Relaxed surfaces of PtSi64 (R-3m)

Miller indices refer to the conventional cell with roughly a = 15.5 Å, c = 19.0 Å. A slab's termination, or an adsorbate's site, needn't be the most stable one. Unless it was free, the lattice is the bulk crystal's, which may come from another functional.

A (10-11) slab with H added as an adsorbate (1 H, 1 Pt and 64 Si atoms, net moment 0.9 μB), relaxed in RPBE with the first 41 atoms held:
66
Lattice="11.0443 0 0 -0.0087 11.0443 0 0 0 23.9238" pbc="T T F"
Si 2.958 0.25 5.687
Si 0.248 2.958 5.687
Si 6.579 3.865 5.878
Si 3.86 6.582 5.878
Si 8.227 5.398 6.506
Si 5.392 8.232 6.506
Si 9.71 1.435 6.577
Si 1.427 9.711 6.577
Si 2.007 2.009 7.063
Si 10.356 4.635 7.132
Si 10.291 10.299 7.134
Si 4.627 10.36 7.132
Si 7.569 2.175 7.286
Si 4.908 4.912 7.286
Si 7.491 7.497 7.277
Si 2.17 7.571 7.286
Si 6.14 0.627 8.48
Si 0.704 0.705 8.529
Si 3.406 3.408 8.452
Si 0.622 6.141 8.48
Si 8.913 8.92 8.577
Si 8.917 3.518 8.724
Si 3.511 8.92 8.724
Si 6.189 6.194 8.827
Si 4.78 2.029 9.886
Si 2.025 4.782 9.886
Si 10.293 7.482 9.929
Si 7.474 10.299 9.929
Si 10.301 2.234 10.121
Si 2.226 10.303 10.121
Si 7.606 4.863 10.154
Si 4.857 7.61 10.154
Pt 11.018 11.027 10.712
Si 8.775 0.707 11.302
Si 6.144 3.4 11.27
Si 3.395 6.146 11.27
Si 0.7 8.775 11.302
Si 3.527 0.71 11.495
Si 0.707 3.527 11.495
Si 8.975 6.228 11.538
Si 6.221 8.98 11.538
Si 4.797 4.797 12.623
Si 7.487 2.098 12.665
Si 2.076 7.53 12.729
Si 2.164 2.134 12.872
Si 10.405 4.889 12.937
Si 4.867 10.382 12.944
Si 7.601 7.576 12.951
Si 10.054 10.613 13.012
Si 8.881 3.406 14.072
Si 6.111 6.076 14.132
Si 0.851 0.615 14.22
Si 6.24 0.83 14.235
Si 3.699 3.402 14.228
Si 3.516 8.787 14.173
Si 0.735 6.323 14.301
Si 9.209 8.786 14.292
Si 2.854 5.485 14.912
Si 9.839 1.421 14.967
Si 1.443 9.528 14.987
Si 8.21 10.812 14.975
Si 7.047 4.241 15.366
Si 4.461 7.076 15.573
Si 5.349 2.496 15.754
Si 10.875 7.966 15.827
H 7.568 4.742 16.688

A (10-11) slab (1 Pt and 64 Si atoms), relaxed in RPBE with the first 41 atoms held:
65
Lattice="11.0443 0 0 -0.0087 11.0443 0 0 0 23.9238" pbc="T T F"
Si 2.958 0.25 5.687
Si 0.248 2.958 5.687
Si 6.579 3.865 5.878
Si 3.86 6.582 5.878
Si 8.227 5.398 6.506
Si 5.392 8.232 6.506
Si 9.71 1.435 6.577
Si 1.427 9.711 6.577
Si 2.007 2.009 7.063
Si 10.356 4.635 7.132
Si 10.291 10.299 7.134
Si 4.627 10.36 7.132
Si 7.569 2.175 7.286
Si 4.908 4.912 7.286
Si 7.491 7.497 7.277
Si 2.17 7.571 7.286
Si 6.14 0.627 8.48
Si 0.704 0.705 8.529
Si 3.406 3.408 8.452
Si 0.622 6.141 8.48
Si 8.913 8.92 8.577
Si 8.917 3.518 8.724
Si 3.511 8.92 8.724
Si 6.189 6.194 8.827
Si 4.78 2.029 9.886
Si 2.025 4.782 9.886
Si 10.293 7.482 9.929
Si 7.474 10.299 9.929
Si 10.301 2.234 10.121
Si 2.226 10.303 10.121
Si 7.606 4.863 10.154
Si 4.857 7.61 10.154
Pt 11.018 11.027 10.712
Si 8.775 0.707 11.302
Si 6.144 3.4 11.27
Si 3.395 6.146 11.27
Si 0.7 8.775 11.302
Si 3.527 0.71 11.495
Si 0.707 3.527 11.495
Si 8.975 6.228 11.538
Si 6.221 8.98 11.538
Si 4.766 4.774 12.62
Si 7.496 2.122 12.702
Si 2.087 7.531 12.72
Si 2.107 2.082 12.881
Si 10.391 4.872 12.946
Si 7.603 7.583 12.941
Si 4.864 10.372 12.94
Si 10.175 10.383 12.885
Si 6.066 6.131 14.104
Si 0.664 0.645 14.208
Si 6.273 0.782 14.219
Si 9.031 3.283 14.166
Si 3.644 3.381 14.216
Si 3.508 8.788 14.184
Si 0.743 6.312 14.282
Si 9.162 8.791 14.331
Si 6.925 4.054 14.832
Si 8.375 10.951 14.811
Si 2.846 5.474 14.922
Si 1.412 9.581 14.907
Si 9.94 1.545 15.593
Si 4.443 7.078 15.625
Si 5.363 2.487 15.688
Si 10.91 7.985 15.779

A (02-21) slab with H added as an adsorbate (1 H, 2 Pt and 128 Si atoms), relaxed in RPBE with the first 81 atoms held:
131
Lattice="-7.8126 13.5176 0 -7.8126 -13.5176 0 0 0 24.8295" pbc="T T F"
Si -9.708 -7.071 5.52
Si -5.917 -7.071 5.52
Si -7.813 -3.382 5.531
Si -11.733 3.26 5.626
Si -3.892 3.26 5.626
Si -7.813 9.969 5.71
Si -9.761 -0.084 5.963
Si -5.865 -0.084 5.963
Si -9.582 -4.781 6.121
Si -6.043 -4.781 6.121
Si -7.813 -10.304 6.57
Si -7.813 -1.235 6.64
Si -13.658 -0.192 6.566
Si -1.967 -0.192 6.566
Si -7.813 3.202 6.586
Si -11.874 5.435 6.632
Si -3.751 5.435 6.632
Si -9.872 6.636 6.613
Si -5.753 6.636 6.613
Si -7.813 -7.943 6.709
Si -9.908 2.157 6.726
Si -5.717 2.157 6.726
Si -11.594 -1.263 6.841
Si -4.031 -1.263 6.841
Si -13.537 2.158 6.78
Si -2.088 2.158 6.78
Si -11.512 -3.654 6.861
Si -4.113 -3.654 6.861
Si -7.813 5.525 6.923
Si -9.705 8.956 6.917
Si -5.92 8.956 6.917
Si -7.813 12.082 6.864
Pt -7.813 -4.593 7.955
Si -10.12 -4.237 8.832
Si -5.505 -4.237 8.832
Si -7.813 -8.012 9.126
Si -7.813 -1.14 9.051
Si -9.774 2.261 9.134
Si -5.851 2.261 9.134
Si -11.709 5.626 9.067
Si -3.916 5.626 9.067
Si -11.772 -1.046 9.247
Si -3.853 -1.046 9.247
Si -13.699 2.243 9.206
Si -1.927 2.243 9.206
Si -7.813 5.617 9.343
Si -9.74 8.953 9.3
Si -5.885 8.953 9.3
Si -7.813 12.324 9.276
Si -7.813 1.118 9.834
Si -7.813 -5.799 9.923
Si -11.695 -5.673 9.937
Si -3.931 -5.673 9.937
Si -9.795 -2.162 9.923
Si -5.83 -2.162 9.923
Si -7.813 -12.443 10.022
Si -9.789 -9.026 9.964
Si -5.836 -9.026 9.964
Si -13.655 -2.289 10.04
Si -1.97 -2.289 10.04
Si -11.743 1.184 10.007
Si -3.882 1.184 10.007
Si -9.812 4.496 9.974
Si -5.813 4.496 9.974
Si -7.813 7.87 10.129
Si -7.813 1.118 12.201
Si -11.694 -5.713 12.322
Si -3.931 -5.713 12.322
Si -7.813 -5.604 12.308
Si -9.783 -2.241 12.289
Si -5.842 -2.241 12.289
Si -7.813 -12.248 12.407
Si -9.789 -9.021 12.366
Si -5.836 -9.021 12.366
Si -13.643 -2.367 12.406
Si -1.982 -2.367 12.406
Si -11.743 1.144 12.392
Si -3.882 1.144 12.392
Si -9.812 4.492 12.355
Si -5.813 4.492 12.355
Si -7.813 7.87 12.495
Si -9.742 0.035 13.035
Si -5.892 0.035 13.047
Si -7.817 3.368 13.006
Si -9.738 -6.773 13.135
Si -5.886 -6.771 13.119
Si -11.673 -3.48 13.058
Si -3.961 -3.487 13.092
Si -7.812 -3.339 13.052
Si -7.811 -10.035 13.187
Si -3.89 3.38 13.227
Si -9.772 6.723 13.216
Si -5.848 6.732 13.163
Si -11.714 3.361 13.262
Si -7.8 10.123 13.288
Si -13.342 -0.285 13.487
Si -2.328 -0.3 13.515
Pt -7.826 -13.446 14.395
Si -9.723 0.033 15.422
Si -5.959 0.052 15.414
Si -7.826 3.426 15.407
Si -5.756 -6.686 15.543
Si -3.756 -3.32 15.496
Si -11.806 -3.246 15.458
Si -7.846 -3.118 15.461
Si -11.947 -0.855 15.464
Si -3.765 -0.928 15.457
Si -7.759 -10.078 15.606
Si -9.952 -6.705 15.561
Si -3.926 3.544 15.615
Si -5.757 6.736 15.572
Si -9.94 6.895 15.629
Si -5.854 -4.334 15.713
Si -9.9 2.355 15.71
Si -11.904 3.547 15.696
Si -7.896 5.758 15.738
Si -7.975 10.222 15.712
Si -7.85 -7.723 15.761
Si -5.955 9.064 15.84
Si -9.788 -4.375 15.885
Si -1.818 0.131 16.219
Si -13.87 0.276 16.203
Si -5.869 2.295 16.225
Si -1.958 2.453 16.347
Si -7.825 -1.006 16.593
Si -11.758 5.731 16.668
Si -3.925 5.689 16.733
Si -9.829 9.058 16.667
Si -7.785 12.36 16.838
Si -13.736 2.549 16.874
H -5.993 2.257 17.725

A (02-21) slab (2 Pt and 128 Si atoms), relaxed in RPBE with the first 81 atoms held:
130
Lattice="-7.8126 13.5176 0 -7.8126 -13.5176 0 0 0 24.8295" pbc="T T F"
Si -9.708 -7.071 5.52
Si -5.917 -7.071 5.52
Si -7.813 -3.382 5.531
Si -11.733 3.26 5.626
Si -3.892 3.26 5.626
Si -7.813 9.969 5.71
Si -9.761 -0.084 5.963
Si -5.865 -0.084 5.963
Si -9.582 -4.781 6.121
Si -6.043 -4.781 6.121
Si -7.813 -10.304 6.57
Si -7.813 -1.235 6.64
Si -13.658 -0.192 6.566
Si -1.967 -0.192 6.566
Si -7.813 3.202 6.586
Si -11.874 5.435 6.632
Si -3.751 5.435 6.632
Si -9.872 6.636 6.613
Si -5.753 6.636 6.613
Si -7.813 -7.943 6.709
Si -9.908 2.157 6.726
Si -5.717 2.157 6.726
Si -11.594 -1.263 6.841
Si -4.031 -1.263 6.841
Si -13.537 2.158 6.78
Si -2.088 2.158 6.78
Si -11.512 -3.654 6.861
Si -4.113 -3.654 6.861
Si -7.813 5.525 6.923
Si -9.705 8.956 6.917
Si -5.92 8.956 6.917
Si -7.813 12.082 6.864
Pt -7.813 -4.593 7.955
Si -10.12 -4.237 8.832
Si -5.505 -4.237 8.832
Si -7.813 -8.012 9.126
Si -7.813 -1.14 9.051
Si -9.774 2.261 9.134
Si -5.851 2.261 9.134
Si -11.709 5.626 9.067
Si -3.916 5.626 9.067
Si -11.772 -1.046 9.247
Si -3.853 -1.046 9.247
Si -13.699 2.243 9.206
Si -1.927 2.243 9.206
Si -7.813 5.617 9.343
Si -9.74 8.953 9.3
Si -5.885 8.953 9.3
Si -7.813 12.324 9.276
Si -7.813 1.118 9.834
Si -7.813 -5.799 9.923
Si -11.695 -5.673 9.937
Si -3.931 -5.673 9.937
Si -9.795 -2.162 9.923
Si -5.83 -2.162 9.923
Si -7.813 -12.443 10.022
Si -9.789 -9.026 9.964
Si -5.836 -9.026 9.964
Si -13.655 -2.289 10.04
Si -1.97 -2.289 10.04
Si -11.743 1.184 10.007
Si -3.882 1.184 10.007
Si -9.812 4.496 9.974
Si -5.813 4.496 9.974
Si -7.813 7.87 10.129
Si -7.813 1.118 12.201
Si -11.694 -5.713 12.322
Si -3.931 -5.713 12.322
Si -7.813 -5.604 12.308
Si -9.783 -2.241 12.289
Si -5.842 -2.241 12.289
Si -7.813 -12.248 12.407
Si -9.789 -9.021 12.366
Si -5.836 -9.021 12.366
Si -13.643 -2.367 12.406
Si -1.982 -2.367 12.406
Si -11.743 1.144 12.392
Si -3.882 1.144 12.392
Si -9.812 4.492 12.355
Si -5.813 4.492 12.355
Si -7.813 7.87 12.495
Si -9.742 0.035 13.032
Si -5.886 0.035 13.026
Si -7.813 3.372 12.982
Si -5.884 -6.77 13.107
Si -11.681 -3.477 13.062
Si -3.961 -3.483 13.096
Si -7.807 -3.337 13.068
Si -7.813 -10.036 13.199
Si -9.732 -6.776 13.158
Si -9.77 6.722 13.222
Si -5.846 6.733 13.157
Si -11.709 3.361 13.262
Si -3.915 3.364 13.259
Si -7.797 10.123 13.293
Si -13.335 -0.286 13.487
Si -2.32 -0.297 13.505
Pt -7.827 -13.452 14.378
Si -9.728 0.038 15.416
Si -5.937 0.039 15.408
Si -7.851 3.477 15.398
Si -5.787 -6.663 15.522
Si -3.768 -3.292 15.501
Si -11.76 -3.248 15.455
Si -7.889 -3.119 15.478
Si -11.953 -0.862 15.463
Si -3.723 -0.891 15.466
Si -7.842 -10.083 15.61
Si -9.94 -6.616 15.591
Si -5.761 6.774 15.559
Si -9.956 6.917 15.638
Si -7.883 -7.718 15.747
Si -5.875 -4.299 15.701
Si -9.909 2.359 15.7
Si -5.789 2.364 15.715
Si -11.91 3.559 15.697
Si -3.793 3.577 15.695
Si -7.901 5.807 15.732
Si -7.985 10.241 15.725
Si -5.948 9.11 15.801
Si -9.789 -4.331 16.213
Si -13.878 0.269 16.204
Si -1.805 0.262 16.202
Si -7.827 -0.987 16.596
Si -11.784 5.751 16.646
Si -3.918 5.75 16.721
Si -9.842 9.081 16.671
Si -13.766 2.557 16.812
Si -1.926 2.557 16.783
Si -7.837 12.395 16.816

A (12-32) slab (3 Pt and 192 Si atoms), relaxed in r2SCAN:
195
Lattice="15.4505 0 0 -0.0059 18.929 0 0 0 26.6965" pbc="T T F"
Si 6.722 9.174 6.323
Si 4.802 7.649 6.771
Si 12.612 7.642 7.045
Si 0.954 17.076 7.115
Si 12.495 17.113 7.074
Si 0.247 5.2 7.268
Si 8.478 7.769 7.31
Si 4.102 14.638 7.276
Si 9.351 14.647 7.309
Si 7.848 5.564 7.529
Si 5.573 5.698 7.721
Si 11.63 15.123 7.747
Si 13.447 5.673 7.793
Si 0.813 7.333 7.761
Si 1.833 15.097 7.79
Si 4.732 16.747 7.826
Si 8.713 16.758 7.826
Si 6.688 1.277 7.943
Si 14.44 1.167 7.989
Si 14.514 10.904 7.969
Si 2.981 8.203 8.197
Si 10.645 8.216 8.251
Si 14.399 8.592 8.279
Si 14.444 17.727 8.297
Si 2.784 17.842 8.388
Si 6.717 17.851 8.381
Si 10.665 17.87 8.354
Si 6.688 10.221 8.495
Pt 6.51 7.865 8.592
Si 10.562 1.21 8.836
Si 2.836 10.436 8.782
Si 10.626 10.469 8.781
Si 2.839 1.184 8.867
Si 0.747 2.044 9.29
Si 12.674 1.995 9.318
Si 8.464 2.051 9.343
Si 12.656 11.447 9.32
Si 4.95 1.996 9.423
Si 0.885 4.389 9.402
Si 4.851 11.394 9.384
Si 8.585 11.367 9.414
Si 4.771 13.773 9.383
Si 8.705 13.759 9.419
Si 12.511 13.784 9.418
Si 12.566 4.343 9.487
Si 4.878 4.365 9.542
Si 8.569 4.413 9.472
Si 0.834 11.405 9.455
Si 1.002 13.757 9.5
Si 2.858 5.137 10.496
Si 10.574 5.127 10.507
Si 2.942 7.515 10.541
Si 10.605 7.489 10.54
Si 14.522 7.57 10.503
Si 6.727 14.578 10.452
Si 14.46 14.578 10.494
Si 14.461 16.925 10.494
Si 14.497 5.198 10.62
Si 10.601 14.575 10.596
Si 2.987 16.904 10.621
Si 6.743 16.948 10.586
Si 10.598 16.96 10.592
Si 2.938 14.531 10.654
Si 6.755 5.083 10.811
Si 6.801 7.416 10.835
Si 1.096 1.172 11.491
Si 8.664 1.224 11.597
Si 12.495 1.181 11.591
Si 12.558 8.293 11.619
Si 12.529 10.651 11.586
Si 0.981 17.66 11.55
Si 4.861 1.204 11.683
Si 0.994 8.292 11.673
Si 0.945 10.647 11.719
Si 4.768 10.621 11.655
Si 8.674 10.626 11.683
Si 12.569 17.728 11.69
Si 8.669 17.797 11.66
Si 4.829 8.267 11.756
Si 8.741 8.274 11.767
Si 4.853 17.763 11.755
Si 10.585 1.978 12.722
Si 14.424 2.051 12.656
Si 2.867 4.344 12.746
Si 6.702 11.436 12.72
Si 10.632 11.443 12.723
Si 6.719 13.799 12.696
Si 14.432 13.789 12.738
Si 6.776 1.928 12.834
Si 2.92 1.98 12.754
Si 10.577 4.341 12.753
Si 14.508 4.389 12.832
Si 2.877 11.423 12.835
Si 14.434 11.428 12.786
Si 10.645 13.801 12.806
Si 2.902 13.781 12.87
Si 6.758 4.267 12.97
Pt 15.433 18.924 13.348
Si 8.663 14.652 13.726
Si 12.519 5.138 13.826
Si 4.776 5.118 13.89
Si 0.987 7.492 13.911
Si 12.545 7.496 13.862
Si 0.913 14.531 13.865
Si 4.844 14.578 13.943
Si 12.501 16.939 13.942
Si 8.645 16.992 13.863
Si 0.989 5.13 13.959
Si 8.703 5.12 14
Si 4.789 7.477 13.973
Si 8.719 7.483 13.977
Si 12.554 14.576 13.95
Si 0.997 16.868 14.041
Si 4.837 16.941 13.975
Si 10.568 1.156 14.941
Si 6.68 10.646 14.929
Si 10.592 10.652 14.94
Si 6.752 1.122 15.037
Si 2.852 1.191 15.007
Si 6.747 8.293 15.013
Si 10.653 8.299 15.042
Si 14.477 8.273 14.977
Si 14.427 10.627 15.024
Si 10.56 17.716 15.014
Si 14.44 1.26 15.146
Si 2.892 8.268 15.111
Si 2.863 10.627 15.078
Si 2.927 17.739 15.105
Si 6.758 17.695 15.1
Si 14.325 17.747 15.206
Si 8.621 11.503 15.862
Si 8.666 13.837 15.885
Si 12.483 4.388 16.043
Si 4.823 1.96 16.104
Si 8.678 1.971 16.111
Si 12.434 2.015 16.076
Si 4.82 4.344 16.101
Si 0.924 13.722 16.077
Si 0.961 1.995 16.203
Si 0.961 4.342 16.202
Si 8.694 4.342 16.245
Si 0.899 11.35 16.193
Si 4.816 11.431 16.156
Si 12.479 11.404 16.156
Si 4.847 13.793 16.19
Si 12.563 13.782 16.201
Si 14.419 5.162 17.196
Si 14.587 7.514 17.241
Si 6.852 14.507 17.224
Si 2.855 14.576 17.209
Si 10.543 14.554 17.155
Si 2.91 5.136 17.278
Si 10.65 5.147 17.313
Si 6.716 5.16 17.277
Si 10.571 7.525 17.312
Si 6.836 7.552 17.283
Si 14.536 14.53 17.295
Si 10.471 16.923 17.274
Si 2.765 7.472 17.376
Si 2.747 16.925 17.378
Si 6.957 16.869 17.354
Si 14.674 16.875 17.407
Si 12.583 17.735 17.83
Si 4.796 8.451 17.915
Si 12.586 8.483 17.915
Si 4.859 17.71 17.861
Pt 8.911 11.054 18.105
Si 8.733 8.698 18.201
Si 4.756 1.05 18.343
Si 8.704 1.068 18.315
Si 12.638 1.077 18.309
Si 0.977 1.193 18.399
Si 1.022 10.328 18.417
Si 4.776 10.703 18.445
Si 12.44 10.717 18.499
Si 0.907 8.016 18.727
Si 0.981 17.753 18.708
Si 8.734 17.642 18.754
Si 6.708 2.161 18.87
Si 10.689 2.172 18.871
Si 3.791 3.796 18.95
Si 13.588 3.823 18.906
Si 14.608 11.586 18.936
Si 1.974 13.246 18.903
Si 9.848 13.221 18.976
Si 7.573 13.355 19.167
Si 6.071 4.273 19.387
Si 11.319 4.281 19.42
Si 6.943 11.15 19.386
Si 15.174 13.719 19.429
Si 2.926 1.806 19.622
Si 14.467 1.843 19.582
Si 2.809 11.277 19.651
Si 10.619 11.271 19.925
Si 8.699 9.745 20.373

A (10-11) slab (1 Pt and 64 Si atoms), relaxed in r2SCAN:
65
Lattice="10.9273 0 0 -0.0042 10.9273 0 0 0 23.8232" pbc="T T F"
Si 2.939 0.259 6.944
Si 0.258 2.939 6.944
Si 6.519 3.834 7.153
Si 3.832 6.521 7.153
Si 8.156 5.362 7.703
Si 5.359 8.158 7.703
Si 9.612 1.421 7.773
Si 1.418 9.613 7.773
Si 1.999 2 8.298
Si 10.251 4.601 8.354
Si 10.213 10.217 8.396
Si 4.598 10.253 8.354
Si 7.511 2.158 8.518
Si 4.868 4.87 8.536
Si 7.421 7.423 8.503
Si 2.155 7.512 8.518
Si 6.086 0.627 9.687
Si 3.379 3.38 9.675
Si 0.625 6.086 9.687
Si 0.724 0.724 9.772
Si 8.829 8.833 9.783
Si 8.848 3.489 9.946
Si 3.486 8.849 9.946
Si 6.142 6.144 10.059
Si 4.738 2.009 11.089
Si 2.007 4.739 11.089
Si 10.192 7.407 11.126
Si 7.403 10.195 11.126
Si 10.213 2.22 11.334
Si 2.216 10.213 11.334
Si 7.545 4.818 11.366
Si 4.815 7.546 11.366
Pt 10.915 10.919 11.912
Si 8.691 0.697 12.489
Si 6.092 3.364 12.458
Si 3.362 6.093 12.458
Si 0.694 8.691 12.489
Si 3.504 0.716 12.697
Si 0.714 3.504 12.697
Si 8.899 6.172 12.734
Si 6.168 8.902 12.734
Si 4.765 4.767 13.764
Si 7.421 2.061 13.878
Si 2.058 7.421 13.878
Si 2.077 2.078 14.04
Si 10.282 4.824 14.136
Si 7.528 7.53 14.148
Si 10.183 10.187 14.051
Si 4.821 10.284 14.136
Si 8.751 3.398 15.305
Si 3.486 3.487 15.32
Si 6.039 6.041 15.287
Si 3.395 8.753 15.305
Si 0.693 0.694 15.427
Si 6.309 0.657 15.469
Si 0.655 6.309 15.469
Si 8.908 8.911 15.525
Si 9.489 1.298 16.051
Si 5.547 2.753 16.12
Si 2.751 5.548 16.12
Si 1.294 9.489 16.051
Si 7.075 4.39 16.671
Si 4.387 7.076 16.671
Si 10.648 7.972 16.879
Si 7.968 10.651 16.879

A (02-21) slab (2 Pt and 128 Si atoms), relaxed in r2SCAN:
130
Lattice="15.4564 0 0 -7.7282 13.3789 0 0 0 24.7115" pbc="T T F"
Si -1.876 6.362 6.735
Si 1.876 6.362 6.735
Si 0 10.014 6.802
Si 7.728 3.281 6.871
Si 7.728 9.88 6.999
Si -1.907 13.264 7.139
Si 1.907 13.264 7.139
Si -1.759 8.631 7.352
Si 1.759 8.631 7.352
Si -5.767 13.128 7.595
Si 5.767 13.128 7.595
Si 0 3.217 7.666
Si 3.928 3.228 7.757
Si 11.528 3.228 7.757
Si 5.785 6.584 7.823
Si 9.671 6.584 7.823
Si 5.93 2.108 7.87
Si 9.526 2.108 7.87
Si 0 5.528 7.938
Si 0 12.147 7.891
Si 3.721 5.537 7.974
Si 11.735 5.537 7.974
Si 1.956 2.035 8.066
Si 13.501 2.035 8.066
Si 7.728 5.324 8.056
Si -3.658 9.768 8.085
Si 3.658 9.768 8.085
Si 7.728 11.986 8.074
Si -3.722 12.139 8.075
Si 3.722 12.139 8.075
Si 5.864 8.875 8.168
Si 9.592 8.875 8.168
Pt 0 8.836 9.169
Si -2.276 9.199 10.04
Si 2.276 9.199 10.04
Si 5.736 2.253 10.29
Si 9.72 2.253 10.29
Si 0 5.468 10.323
Si 0 12.267 10.271
Si 3.857 5.591 10.371
Si 11.6 5.591 10.371
Si -3.908 12.328 10.442
Si 3.908 12.328 10.442
Si 1.898 2.216 10.458
Si 13.558 2.216 10.458
Si 7.728 5.556 10.463
Si 5.832 8.858 10.535
Si 9.625 8.858 10.535
Si 7.728 12.199 10.458
Si 7.728 1.141 10.992
Si 0 7.656 11.114
Si -1.95 11.249 11.14
Si 1.95 11.249 11.14
Si 3.838 1.153 11.185
Si 11.618 1.153 11.185
Si -1.934 4.452 11.173
Si 1.934 4.452 11.173
Si 5.767 4.453 11.171
Si 9.69 4.453 11.171
Si -3.828 7.803 11.175
Si 3.828 7.803 11.175
Si -5.784 11.121 11.232
Si 5.784 11.121 11.232
Si 0 1.044 11.256
Si 7.728 7.75 11.352
Si 7.728 1.158 13.359
Si 3.828 1.105 13.537
Si 11.628 1.105 13.537
Si -1.934 4.456 13.538
Si 1.934 4.456 13.538
Si 5.767 4.455 13.54
Si 9.69 4.455 13.54
Si -3.838 7.755 13.526
Si 3.838 7.755 13.526
Si 0 7.864 13.455
Si -1.944 11.166 13.48
Si 1.944 11.166 13.48
Si 0 1.252 13.597
Si -5.778 11.038 13.572
Si 5.778 11.038 13.572
Si 7.728 7.766 13.719
Si 5.832 0.05 14.177
Si 9.625 0.05 14.177
Si 7.728 3.352 14.248
Si 3.857 3.317 14.34
Si 11.6 3.317 14.34
Si -1.898 6.692 14.253
Si 1.898 6.692 14.253
Si -3.82 9.959 14.27
Si 3.82 9.959 14.27
Si 0 10.088 14.254
Si 0 3.44 14.389
Si 5.736 6.655 14.421
Si 9.72 6.655 14.421
Si 7.728 10.02 14.441
Si -5.452 13.087 14.671
Si 5.452 13.087 14.671
Pt 0 0.072 15.543
Si 5.864 0.033 16.544
Si 9.592 0.033 16.544
Si -1.956 6.873 16.646
Si 1.956 6.873 16.646
Si -4.006 10.148 16.636
Si 4.006 10.148 16.636
Si 0 10.301 16.637
Si -4.07 12.519 16.627
Si 4.07 12.519 16.627
Si 3.721 3.371 16.737
Si 11.735 3.371 16.737
Si 7.728 3.584 16.655
Si 0 3.38 16.773
Si 5.93 6.8 16.841
Si 9.526 6.8 16.841
Si 7.728 10.14 16.821
Si 5.785 2.324 16.889
Si 9.671 2.324 16.889
Si 0 5.691 17.046
Si 3.928 5.68 16.955
Si 11.528 5.68 16.955
Si -1.961 9.159 17.117
Si 1.961 9.159 17.117
Si 1.759 0.277 17.36
Si 13.697 0.277 17.36
Si 5.821 9.023 17.572
Si 9.635 9.023 17.572
Si 0 12.407 17.712
Si 7.728 5.627 17.84
Si 7.728 12.273 17.909
Si 1.876 2.546 17.976
Si 13.581 2.546 17.976

A (02-21) slab (2 Pt and 128 Si atoms), relaxed in r2SCAN:
130
Lattice="15.4564 0 0 -7.7282 13.3789 0 0 0 24.7115" pbc="T T F"
Si -1.84 6.367 6.786
Si 1.84 6.367 6.786
Si 0 10.005 6.754
Si 0 3.179 6.879
Si 7.728 3.284 6.892
Si 7.728 9.885 6.985
Si -1.764 8.637 7.341
Si 1.764 8.637 7.341
Si -1.928 13.298 7.286
Si 1.928 13.298 7.286
Si 3.861 3.209 7.763
Si 11.596 3.209 7.763
Si 5.78 6.582 7.817
Si 9.676 6.582 7.817
Si -5.786 13.212 7.798
Si 5.786 13.212 7.798
Si 5.912 2.163 7.933
Si 9.544 2.163 7.933
Si 0 5.338 7.88
Si 3.719 5.529 7.941
Si 11.738 5.529 7.941
Si 0 12.126 7.851
Si 1.8 2.155 8.05
Si 13.657 2.155 8.05
Si 7.728 5.334 8.069
Si -3.665 9.761 8.079
Si 3.665 9.761 8.079
Si 7.728 11.98 8.087
Si -3.759 12.128 8.092
Si 3.759 12.128 8.092
Si 5.871 8.874 8.168
Si 9.585 8.874 8.168
Pt 0 8.827 9.144
Si -2.269 9.194 10.025
Si 2.269 9.194 10.025
Si 5.743 2.252 10.337
Si 9.714 2.252 10.337
Si 0 5.44 10.255
Si 0 12.281 10.254
Si 1.901 2.221 10.44
Si 13.555 2.221 10.44
Si 3.851 5.582 10.354
Si 11.606 5.582 10.354
Si 7.728 5.553 10.468
Si 5.829 8.863 10.528
Si 9.627 8.863 10.528
Si 7.728 12.221 10.492
Si -3.917 12.338 10.47
Si 3.917 12.338 10.47
Si 7.728 1.142 11.015
Si 0 7.615 11.074
Si -1.95 11.244 11.118
Si 1.95 11.244 11.118
Si 3.825 1.167 11.205
Si 11.632 1.167 11.205
Si -1.922 4.451 11.172
Si 1.922 4.451 11.172
Si 5.761 4.461 11.176
Si 9.696 4.461 11.176
Si -3.826 7.798 11.154
Si 3.826 7.798 11.154
Si 0 1.072 11.286
Si 7.728 7.756 11.336
Si -5.792 11.117 11.253
Si 5.792 11.117 11.253
Si 7.728 1.152 13.376
Si 0 7.836 13.425
Si 5.761 4.447 13.535
Si 9.696 4.447 13.535
Si -1.922 4.457 13.539
Si 1.922 4.457 13.539
Si -3.825 7.741 13.506
Si 3.825 7.741 13.506
Si -1.937 11.17 13.459
Si 1.937 11.17 13.459
Si 3.826 1.11 13.557
Si 11.63 1.11 13.557
Si 0 1.293 13.638
Si -5.778 11.043 13.593
Si 5.778 11.043 13.593
Si 7.728 7.766 13.696
Si 5.829 0.045 14.183
Si 9.627 0.045 14.183
Si 7.728 3.355 14.244
Si -3.811 9.949 14.241
Si 3.811 9.949 14.241
Si 0 10.065 14.219
Si -1.901 6.687 14.272
Si 1.901 6.687 14.272
Si 3.851 3.326 14.357
Si 11.606 3.326 14.357
Si 5.743 6.656 14.374
Si 9.714 6.656 14.374
Si 0 3.468 14.456
Si 7.728 10.005 14.458
Si -5.459 13.093 14.687
Si 5.459 13.093 14.687
Pt 0 0.08 15.568
Si 5.871 0.034 16.544
Si 9.585 0.034 16.544
Si 7.728 3.574 16.642
Si -3.969 10.158 16.619
Si 3.969 10.158 16.619
Si 0 10.307 16.624
Si -4.063 12.526 16.632
Si 4.063 12.526 16.632
Si -1.8 6.753 16.662
Si 1.8 6.753 16.662
Si 3.719 3.378 16.77
Si 11.738 3.378 16.77
Si 0 3.57 16.831
Si 5.912 6.745 16.779
Si 9.544 6.745 16.779
Si 5.78 2.325 16.895
Si 9.676 2.325 16.895
Si 3.861 5.698 16.948
Si 11.596 5.698 16.948
Si -1.942 9.075 16.913
Si 1.942 9.075 16.913
Si 7.728 10.161 16.861
Si 1.764 0.271 17.37
Si 13.693 0.271 17.37
Si 5.801 8.988 17.425
Si 9.656 8.988 17.425
Si 0 12.402 17.726
Si 7.728 5.624 17.82
Si 0 5.729 17.833
Si 1.84 2.541 17.926
Si 13.616 2.541 17.926
Si 7.728 12.282 17.958
